Relaxed surfaces of MgBe3C4O12 (C2)

Miller indices refer to the conventional cell with roughly a = 6.2 Å, b = 6.2 Å, c = 11.9 Å, beta = 90.5°. A slab's termination, or an adsorbate's site, needn't be the most stable one. Unless it was free, the lattice is the bulk crystal's, which may come from another functional.

A (10-2) slab (15 Be, 20 C, 5 Mg and 60 O atoms), relaxed in r2SCAN+rVV10:
100
Lattice="6.2975 0 0 0 16.8169 0 0 0 24.502" pbc="T T F"
O 5.927 14.006 7.233
O 4.473 15.72 7.353
O 3.342 1.344 7.454
O 4.73 3.104 7.634
O 5.488 6.444 7.846
C 5.068 14.719 7.823
C 4.339 1.966 7.947
O 3.93 11.757 7.956
Be 3.764 16.815 8.228
Mg 5.813 4.466 8.517
C 4.799 11.11 8.481
C 4.499 6.439 8.598
Be 6.239 13.227 8.616
O 4.796 9.82 8.704
O 3.618 7.409 8.774
O 4.942 1.187 8.871
Be 3.583 8.953 8.875
O 5.962 11.683 8.933
O 4.888 14.315 9.085
O 1.156 0.517 9.324
O 4.227 5.395 9.319
O 1.322 13.698 9.292
O 2.967 16.091 9.468
O 0.39 2.994 9.561
O 2.288 9.48 9.553
Be 6.247 1.454 9.778
O 1.255 4.951 9.833
C 1.848 16.55 10.017
C 1.254 3.715 10.213
Be 3.83 14.865 10.169
Mg 2.68 6.276 10.321
C 1.822 13.151 10.313
C 1.454 8.968 10.357
Be 0.12 11.233 10.441
O 1.502 7.785 10.84
O 0.457 9.679 10.781
O 1.352 12.136 10.892
O 2.907 13.684 10.859
O 1.967 3.205 11.107
O 1.567 16.158 11.184
O 4.729 15.518 11.312
O 5.989 1.193 11.409
O 5.169 11.597 11.366
O 4.491 2.837 11.501
O 4.627 7.059 11.799
O 3.389 5.25 11.868
C 5.031 1.835 12.052
Be 3.201 3.654 12.051
C 4.442 11.013 12.21
Be 0.583 0.046 12.251
C 4.442 5.896 12.292
Mg 6.013 8.454 12.251
C 5.031 15.073 12.45
Be 3.201 13.255 12.451
O 3.389 11.658 12.634
O 4.627 9.849 12.703
O 4.491 14.071 13.001
O 5.169 5.312 13.136
O 5.989 15.715 13.093
O 4.729 1.39 13.19
O 1.567 0.75 13.318
O 1.967 13.703 13.395
O 2.907 3.225 13.643
O 1.352 4.772 13.61
O 0.457 7.23 13.721
O 1.502 9.124 13.662
Be 0.12 5.675 14.061
C 1.454 7.94 14.145
C 1.822 3.757 14.189
Mg 2.68 10.632 14.181
Be 3.83 2.044 14.333
C 1.254 13.193 14.289
C 1.848 0.359 14.485
O 1.255 11.957 14.669
Be 6.247 15.455 14.724
O 2.288 7.429 14.949
O 0.39 13.914 14.941
O 2.967 0.817 15.034
O 1.322 3.211 15.21
O 4.227 11.513 15.183
O 1.156 16.392 15.178
O 4.888 2.593 15.417
O 5.962 5.225 15.569
Be 3.583 7.955 15.627
O 4.942 15.722 15.631
O 3.618 9.499 15.728
O 4.796 7.089 15.798
Be 6.239 3.682 15.886
C 4.499 10.47 15.904
C 4.799 5.799 16.021
Mg 5.813 12.442 15.985
Be 3.764 0.093 16.274
O 3.93 5.151 16.546
C 4.339 14.942 16.555
C 5.068 2.19 16.679
O 5.488 10.464 16.656
O 4.73 13.804 16.868
O 3.342 15.564 17.048
O 4.473 1.189 17.149
O 5.927 2.903 17.269

A (10-2) slab (24 Be, 32 C, 8 Mg and 96 O atoms), relaxed in r2SCAN+rVV10 with the first 62 atoms held:
160
Lattice="6.2975 0 0 0 16.8169 0 0 0 30.6542" pbc="T T F"
Be 0.642 0.046 12.251
Mg 5.841 8.454 12.251
C 4.417 11.059 12.348
C 5.037 15.104 12.434
Be 3.18 13.31 12.603
O 4.555 9.874 12.795
O 3.459 11.751 12.913
O 6.033 15.724 13.045
O 5.085 5.285 13.058
O 4.443 14.192 13.072
O 4.755 1.435 13.241
O 1.606 0.771 13.312
O 2.884 3.298 13.508
O 1.294 4.83 13.481
O 1.936 13.737 13.495
O 0.31 7.271 13.64
O 1.406 9.148 13.757
Be 0.032 5.712 13.95
C 1.888 3.918 14.118
C 1.269 7.963 14.205
Be 3.791 2.159 14.302
Mg 2.692 10.568 14.302
C 1.269 13.173 14.399
C 1.888 0.401 14.485
Be 0.032 15.423 14.653
O 1.406 11.987 14.846
O 0.31 13.865 14.964
O 2.884 1.021 15.095
O 1.936 7.398 15.109
O 1.294 16.306 15.123
O 1.606 3.548 15.291
O 4.755 2.884 15.363
O 4.443 6.943 15.531
O 5.085 15.851 15.545
O 6.033 5.412 15.559
O 3.459 9.384 15.69
O 4.555 11.262 15.808
Be 3.18 7.826 16.001
C 5.037 6.032 16.169
C 4.417 10.076 16.255
Be 0.642 4.273 16.352
Mg 5.841 12.681 16.352
C 4.417 15.287 16.45
C 5.037 2.514 16.536
Be 3.18 0.72 16.704
O 4.555 14.101 16.897
O 3.459 15.978 17.015
O 6.033 3.134 17.146
O 4.443 1.603 17.174
O 5.085 9.512 17.16
O 4.755 5.662 17.342
O 1.606 4.998 17.414
O 1.936 1.148 17.596
O 2.884 7.525 17.61
O 1.294 9.057 17.582
O 0.31 11.498 17.741
O 1.406 13.375 17.859
Be 0.032 9.939 18.052
C 1.888 8.145 18.22
C 1.269 12.19 18.306
Be 3.791 6.386 18.403
Mg 2.692 14.795 18.403
O 5.965 13.915 7.302
O 3.318 1.219 7.419
O 4.48 15.605 7.357
O 4.665 3.007 7.611
O 5.418 6.421 7.834
C 4.297 1.862 7.924
C 5.069 14.614 7.853
O 3.973 11.662 7.963
Be 3.751 16.705 8.205
Mg 5.7 4.408 8.488
C 4.398 6.405 8.542
C 4.809 11.032 8.56
O 3.532 7.388 8.737
Be 6.231 13.155 8.704
O 4.777 9.755 8.841
O 4.903 1.094 8.859
Be 3.527 8.924 8.933
O 5.957 11.618 9.038
O 4.844 14.207 9.107
O 4.072 5.334 9.198
O 1.122 0.433 9.312
O 1.291 13.638 9.418
O 2.942 16.004 9.442
O 0.319 2.919 9.502
O 2.243 9.469 9.624
Be 6.207 1.376 9.764
O 1.135 4.894 9.776
C 1.848 16.498 10.006
C 1.186 3.651 10.13
Mg 2.552 6.228 10.233
Be 3.805 14.797 10.189
C 1.39 8.935 10.399
C 1.801 13.106 10.443
Be 0.087 11.209 10.559
O 1.397 7.725 10.794
O 0.422 9.659 10.876
O 1.953 3.144 10.979
O 1.333 12.094 11.037
O 2.891 13.646 10.966
O 1.622 16.161 11.201
O 4.756 15.485 11.271
O 5.989 1.161 11.428
O 4.458 2.761 11.454
O 5.108 11.612 11.457
O 3.342 5.206 11.739
O 4.525 7.046 11.739
Be 3.17 3.615 11.922
C 5.03 1.812 12.065
C 4.363 5.871 12.207
C 1.215 0.562 18.447
C 1.881 4.621 18.589
Be 0.021 2.817 18.733
O 0.194 1.226 18.915
O 1.376 16.203 18.916
O 1.309 3.672 19.2
O 2.84 5.271 19.226
O 1.959 11.638 19.198
O 1.607 7.764 19.383
O 4.77 7.088 19.453
O 4.482 11.155 19.617
O 5.102 3.288 19.675
O 6.04 9.603 19.689
O 3.571 13.591 19.778
O 4.546 15.524 19.86
Be 3.236 12.04 20.095
C 4.949 10.144 20.211
C 4.539 14.314 20.255
Mg 5.701 0.204 20.421
C 4.335 2.781 20.524
Be 0.656 8.453 20.465
C 4.996 6.751 20.648
O 4.284 1.538 20.878
Be 3.058 5.056 20.89
O 5.391 13.78 21.03
O 3.467 3.514 21.152
O 6.091 7.245 21.212
O 4.44 9.612 21.236
O 4.271 5.999 21.342
O 0.923 1.098 21.456
O 1.695 9.042 21.547
O 2.808 11.631 21.616
Be 0.378 14.325 21.721
O 1.754 5.338 21.795
O 1.629 13.494 21.813
O 0.383 15.861 21.917
Be 3.083 10.094 21.95
C 1.249 0.027 22.112
C 1.66 12.217 22.094
Mg 2.552 2.025 22.166
Be 0.602 6.544 22.45
C 1.148 4.571 22.731
O 0.825 11.587 22.691
O 2.269 0.012 22.82
C 1.921 8.635 22.801
O 1.516 3.426 23.043
O 0.169 5.213 23.236
O 1.331 7.644 23.297
O 2.816 9.334 23.353
